Relaxed structures from a DFT study of EtCOOH adsorbed on amorphous Si3N4 with 4.3 NH2 and 4.3 NH per nm²

They can include metastable forms and reference structures, such as a clean host or a free molecule. Learned potentials proposed many of the starting structures, and made any amorphous part.

A slab (C3H34N46O2Si31), relaxed in r2SCAN+rVV10 with the first 39 atoms held:
116
Lattice="10.7284 0 0 0.5929 10.8538 0 0 0 30" pbc="T T F"
H 2.188 4.547 5
H 5.754 2.33 5.18
H 10.494 4.261 5.169
H 3.997 7.335 5.398
H 6.981 8.052 5.417
H 3.483 2.948 5.589
H 6.258 10.457 5.727
H 5.228 4.859 5.786
Si 1.007 4.577 5.898
H 1.956 8.568 6.009
H 10.335 1.802 6.179
N 3.734 6.919 6.282
Si 5.192 1.868 6.478
N 3.711 2.662 6.536
N 8.811 6.255 6.483
H 2.967 10.382 6.474
N 5.474 0.144 6.553
H 8.732 0.884 6.606
H 11.187 8.916 6.608
N 0.959 6.191 6.706
Si 7.428 7.49 6.714
N 8.138 0.096 6.828
Si 4.791 5.75 6.882
Si 2.231 7.385 6.867
N 10.335 8.554 7.019
N 1.193 3.546 7.276
Si 10.277 6.88 7.401
N 3.258 10.443 7.433
Si 10.619 2.415 7.501
N 6.178 6.616 7.522
Si 6.697 0.455 7.707
N 6.376 2.136 7.84
Si 2.889 3.427 7.774
Si 9.291 9.658 7.783
Si 8.696 4.95 7.914
N 7.897 8.588 7.904
N 9.094 3.269 7.985
N 3.942 4.813 8.137
N 2.371 7.853 8.543
Si 2.267 0.794 8.617
N 0.547 1.145 8.562
Si 3.488 9.261 8.63
Si 7.493 3.03 8.841
N 9.799 5.966 8.787
N 7.275 4.744 8.892
N 3.084 2.262 8.996
N 4.981 8.624 8.997
Si 6.638 8.92 9.04
Si 6.425 6.203 9.222
N 7.102 10.533 9.338
N 9.647 10.541 9.302
Si 3.927 5.09 9.822
N 3.431 10.557 9.81
Si 10.527 0.274 9.892
Si 1.967 7.071 10.1
N 7.016 7.601 10.12
N 5.009 6.281 10.247
N 2.303 5.345 10.284
Si 10.021 5.748 10.448
N 7.78 2.462 10.46
Si 8.428 10.348 10.497
Si 3.663 2.444 10.618
N 4.647 3.789 10.604
Si 4.718 7.944 10.618
N 0.972 9.681 10.589
N 10.51 4.107 10.808
N 0.386 7.045 10.765
N 3.037 7.994 11.14
N 4.739 1.264 11.24
N 10.478 1.357 11.269
Si 9.41 2.766 11.28
Si 1.437 4.236 11.334
N 8.977 8.87 11.325
Si 4.378 10.705 11.273
Si 10.643 8.581 11.402
H 5.021 4.054 11.509
N 8.711 6.025 11.51
Si 6.445 1.778 11.562
N 2.222 2.703 11.566
Si 7.933 7.529 11.557
N 5.242 9.272 11.611
Si 2.145 9.377 11.825
N 7.377 0.382 11.884
Si 1.265 1.406 12.221
H 8.593 5.335 12.248
N 2.932 10.841 12.314
H 5.84 9.125 12.419
H 7.907 10.7 12.736
N 6.208 2.787 12.911
N 8.99 3.224 12.894
N 1.493 4.961 12.949
N 0.856 8.826 12.86
H 1.118 5.904 12.959
H 6.758 3.605 13.125
N 7.156 7.76 13.075
H 5.283 2.878 13.304
H 8.365 2.6 13.392
H 9.827 3.314 13.459
H 2.972 4.836 13.457
H 6.692 6.983 13.543
H 0.985 4.397 13.627
H 3.327 7.214 13.556
H 0.946 8.185 13.634
O 3.958 4.634 13.725
H 7.759 8.216 13.749
N 0.791 1.889 13.818
H 10.77 1.327 14.204
C 4.564 5.675 14.271
H 1.566 1.861 14.472
O 5.756 5.64 14.517
C 3.686 6.878 14.538
H 5.22 8.387 14.713
H 2.798 6.527 15.075
C 4.372 8.008 15.283
H 3.677 8.834 15.441
H 4.742 7.672 16.252

A slab (C3H34N46O2Si31), relaxed in r2SCAN+rVV10 with the first 39 atoms held:
116
Lattice="10.7284 0 0 0.5929 10.8538 0 0 0 30" pbc="T T F"
H 2.188 4.547 5
H 5.754 2.33 5.18
H 10.494 4.261 5.169
H 3.997 7.335 5.398
H 6.981 8.052 5.417
H 3.483 2.948 5.589
H 6.258 10.457 5.727
H 5.228 4.859 5.786
Si 1.007 4.577 5.898
H 1.956 8.568 6.009
H 10.335 1.802 6.179
N 3.734 6.919 6.282
Si 5.192 1.868 6.478
N 3.711 2.662 6.536
N 8.811 6.255 6.483
H 2.967 10.382 6.474
N 5.474 0.144 6.553
H 8.732 0.884 6.606
H 11.187 8.916 6.608
N 0.959 6.191 6.706
Si 7.428 7.49 6.714
N 8.138 0.096 6.828
Si 4.791 5.75 6.882
Si 2.231 7.385 6.867
N 10.335 8.554 7.019
N 1.193 3.546 7.276
Si 10.277 6.88 7.401
N 3.258 10.443 7.433
Si 10.619 2.415 7.501
N 6.178 6.616 7.522
Si 6.697 0.455 7.707
N 6.376 2.136 7.84
Si 2.889 3.427 7.774
Si 9.291 9.658 7.783
Si 8.696 4.95 7.914
N 7.897 8.588 7.904
N 9.094 3.269 7.985
N 3.942 4.813 8.137
N 2.371 7.853 8.543
Si 2.259 0.795 8.616
N 0.537 1.14 8.567
Si 3.484 9.262 8.629
Si 7.496 3.029 8.841
N 9.803 5.96 8.789
N 7.276 4.742 8.896
N 3.079 2.26 8.993
N 4.977 8.629 9.001
Si 6.637 8.916 9.039
Si 6.422 6.201 9.216
N 7.103 10.529 9.342
N 9.645 10.518 9.319
Si 3.922 5.1 9.82
N 3.417 10.558 9.808
Si 10.525 0.266 9.906
Si 1.959 7.075 10.1
N 7.037 7.588 10.096
N 5.009 6.29 10.244
N 2.293 5.349 10.258
N 7.788 2.458 10.461
Si 10.028 5.748 10.454
Si 8.423 10.329 10.511
Si 3.664 2.452 10.613
N 4.641 3.798 10.595
Si 4.693 7.947 10.617
N 0.957 9.676 10.616
N 10.517 4.115 10.841
N 11.108 7.051 10.767
N 3.027 7.995 11.144
N 4.739 1.264 11.226
N 10.49 1.355 11.282
Si 9.427 2.762 11.288
Si 4.369 10.708 11.262
Si 1.458 4.255 11.352
Si 10.63 8.573 11.432
N 8.952 8.853 11.379
Si 6.445 1.764 11.541
H 5.076 4.027 11.484
N 8.735 6.032 11.535
N 2.231 2.713 11.564
Si 7.9 7.505 11.552
N 5.256 9.281 11.586
Si 2.138 9.371 11.844
N 7.382 0.38 11.895
Si 1.284 1.42 12.236
H 8.539 5.302 12.211
N 2.935 10.838 12.315
H 5.753 9.134 12.458
H 7.854 10.665 12.721
N 6.176 2.836 12.838
N 8.994 3.174 12.924
N 1.59 5.026 12.93
N 0.856 8.814 12.882
H 1.064 5.892 12.989
N 6.976 7.612 13.018
H 6.192 6.977 13.136
H 6.905 3.419 13.217
H 3.119 5.381 13.35
H 8.538 2.402 13.402
H 5.372 2.709 13.435
H 9.854 3.338 13.443
H 0.966 8.163 13.645
H 1.319 4.411 13.692
O 4.053 5.608 13.742
N 0.865 1.95 13.827
H 7.525 7.608 13.867
H 0.254 1.327 14.341
H 1.695 2.122 14.389
C 4.376 4.678 14.629
H 6.43 5.193 14.604
O 3.713 3.676 14.838
C 5.661 4.994 15.359
H 6.267 2.964 15.793
H 5.509 5.947 15.875
C 6.096 3.904 16.32
H 7.019 4.185 16.828
H 5.328 3.719 17.07

A slab (C3H34N46O2Si31), relaxed in r2SCAN+rVV10 with the first 39 atoms held:
116
Lattice="10.7284 0 0 0.5929 10.8538 0 0 0 30" pbc="T T F"
H 2.188 4.547 5
H 5.754 2.33 5.18
H 10.494 4.261 5.169
H 3.997 7.335 5.398
H 6.981 8.052 5.417
H 3.483 2.948 5.589
H 6.258 10.457 5.727
H 5.228 4.859 5.786
Si 1.007 4.577 5.898
H 1.956 8.568 6.009
H 10.335 1.802 6.179
N 3.734 6.919 6.282
Si 5.192 1.868 6.478
N 3.711 2.662 6.536
N 8.811 6.255 6.483
H 2.967 10.382 6.474
N 5.474 0.144 6.553
H 8.732 0.884 6.606
H 11.187 8.916 6.608
N 0.959 6.191 6.706
Si 7.428 7.49 6.714
N 8.138 0.096 6.828
Si 4.791 5.75 6.882
Si 2.231 7.385 6.867
N 10.335 8.554 7.019
N 1.193 3.546 7.276
Si 10.277 6.88 7.401
N 3.258 10.443 7.433
Si 10.619 2.415 7.501
N 6.178 6.616 7.522
Si 6.697 0.455 7.707
N 6.376 2.136 7.84
Si 2.889 3.427 7.774
Si 9.291 9.658 7.783
Si 8.696 4.95 7.914
N 7.897 8.588 7.904
N 9.094 3.269 7.985
N 3.942 4.813 8.137
N 2.371 7.853 8.543
Si 2.263 0.795 8.617
N 0.542 1.144 8.567
Si 3.486 9.261 8.63
Si 7.494 3.032 8.839
N 9.804 5.957 8.788
N 7.274 4.744 8.892
N 3.083 2.262 8.996
N 4.978 8.627 9.003
Si 6.636 8.917 9.041
Si 6.424 6.205 9.218
N 7.102 10.531 9.34
N 9.645 10.528 9.312
Si 3.925 5.099 9.819
N 3.421 10.558 9.809
Si 10.523 0.273 9.901
Si 1.962 7.078 10.096
N 7.031 7.594 10.106
N 5.008 6.288 10.237
N 2.302 5.351 10.276
N 7.777 2.468 10.463
Si 10.027 5.753 10.455
Si 8.424 10.333 10.505
Si 3.661 2.45 10.617
N 4.642 3.799 10.613
Si 4.7 7.943 10.626
N 0.962 9.685 10.609
N 10.518 4.116 10.848
N 11.108 7.058 10.751
N 3.026 7.995 11.144
N 4.734 1.263 11.23
N 10.479 1.361 11.277
Si 9.412 2.769 11.294
Si 4.368 10.704 11.267
Si 1.452 4.256 11.352
Si 10.634 8.578 11.417
N 8.962 8.862 11.359
Si 6.442 1.763 11.54
H 5.011 4.094 11.509
N 8.722 6.031 11.522
N 2.226 2.711 11.567
Si 7.91 7.518 11.559
N 5.247 9.278 11.597
Si 2.139 9.373 11.84
N 7.376 0.38 11.886
Si 1.271 1.418 12.226
H 8.589 5.327 12.242
N 2.928 10.843 12.316
H 5.788 9.123 12.444
H 7.876 10.682 12.726
N 6.191 2.757 12.915
N 8.976 3.208 12.915
N 1.568 5.035 12.94
H 1.622 6.046 12.851
N 0.853 8.815 12.873
N 7.046 7.688 13.043
H 6.708 3.608 13.076
H 5.249 2.796 13.273
H 6.36 6.979 13.303
H 8.344 2.563 13.377
H 9.827 3.219 13.475
H 0.791 4.818 13.557
H 0.947 8.161 13.637
O 4.856 5.714 13.669
N 0.811 1.942 13.811
H 2.79 4.539 13.799
H 7.642 7.879 13.837
H 0.189 1.305 14.295
H 1.612 2.12 14.408
O 3.463 4.184 14.525
C 4.576 4.891 14.528
H 7.372 5.078 14.789
H 5.622 3.474 15.692
C 5.472 4.558 15.697
C 6.795 5.301 15.689
H 6.634 6.38 15.722
H 4.901 4.767 16.606
H 7.397 5.02 16.553

A slab (C3H34N46O2Si31), relaxed in r2SCAN+rVV10 with the first 39 atoms held:
116
Lattice="10.7284 0 0 0.5929 10.8538 0 0 0 30" pbc="T T F"
H 2.188 4.547 5
H 5.754 2.33 5.18
H 10.494 4.261 5.169
H 3.997 7.335 5.398
H 6.981 8.052 5.417
H 3.483 2.948 5.589
H 6.258 10.457 5.727
H 5.228 4.859 5.786
Si 1.007 4.577 5.898
H 1.956 8.568 6.009
H 10.335 1.802 6.179
N 3.734 6.919 6.282
Si 5.192 1.868 6.478
N 3.711 2.662 6.536
N 8.811 6.255 6.483
H 2.967 10.382 6.474
N 5.474 0.144 6.553
H 8.732 0.884 6.606
H 11.187 8.916 6.608
N 0.959 6.191 6.706
Si 7.428 7.49 6.714
N 8.138 0.096 6.828
Si 4.791 5.75 6.882
Si 2.231 7.385 6.867
N 10.335 8.554 7.019
N 1.193 3.546 7.276
Si 10.277 6.88 7.401
N 3.258 10.443 7.433
Si 10.619 2.415 7.501
N 6.178 6.616 7.522
Si 6.697 0.455 7.707
N 6.376 2.136 7.84
Si 2.889 3.427 7.774
Si 9.291 9.658 7.783
Si 8.696 4.95 7.914
N 7.897 8.588 7.904
N 9.094 3.269 7.985
N 3.942 4.813 8.137
N 2.371 7.853 8.543
Si 2.261 0.794 8.617
N 0.539 1.139 8.563
Si 3.486 9.26 8.628
Si 7.496 3.029 8.841
N 9.802 5.963 8.788
N 7.274 4.74 8.892
N 3.081 2.257 8.993
N 4.979 8.627 8.997
Si 6.638 8.916 9.039
Si 6.425 6.2 9.217
N 7.1 10.53 9.341
N 9.644 10.523 9.316
Si 3.921 5.096 9.822
N 3.418 10.555 9.812
Si 10.521 0.277 9.9
Si 1.967 7.061 10.098
N 7.032 7.592 10.101
N 5.011 6.284 10.247
N 2.294 5.342 10.265
N 7.788 2.456 10.461
Si 10.033 5.738 10.451
Si 8.42 10.338 10.507
Si 3.659 2.449 10.616
N 4.643 3.791 10.591
Si 4.706 7.945 10.615
N 0.953 9.688 10.618
N 10.527 4.111 10.829
N 0.386 7.048 10.764
N 3.031 7.992 11.139
N 4.74 1.268 11.239
N 10.485 1.357 11.276
Si 9.434 2.774 11.284
Si 4.377 10.708 11.266
Si 1.467 4.261 11.396
Si 10.626 8.566 11.398
N 8.955 8.861 11.37
Si 6.448 1.773 11.546
H 5.087 4.026 11.472
N 8.72 6.021 11.508
N 2.232 2.7 11.57
Si 7.907 7.506 11.557
N 5.255 9.279 11.589
Si 2.154 9.37 11.815
N 7.378 0.383 11.897
Si 1.275 1.416 12.233
H 8.596 5.34 12.249
N 2.935 10.832 12.317
H 5.773 9.103 12.446
H 7.818 10.651 12.705
N 6.197 2.843 12.853
N 9.007 3.183 12.919
N 0.863 8.793 12.884
N 1.591 4.964 12.964
N 7.008 7.629 13.024
H 1.169 5.87 13.099
H 6.921 3.447 13.211
H 6.364 6.877 13.236
H 8.616 2.395 13.426
H 5.356 2.799 13.404
H 9.851 3.445 13.421
H 1.008 8.024 13.527
H 1.362 4.346 13.731
N 0.827 1.889 13.831
H 7.582 7.83 13.841
H 10.818 9.826 13.85
H 10.799 1.344 14.231
O 10.252 10.489 14.419
H 1.612 1.845 14.472
O 9.036 8.662 14.847
H 7.498 0.825 14.911
C 9.195 9.868 14.913
H 6.381 9.817 14.985
C 8.214 10.812 15.567
C 6.88 10.164 15.892
H 5.627 0.02 16.391
H 8.107 0.342 16.47
H 7.014 9.299 16.54
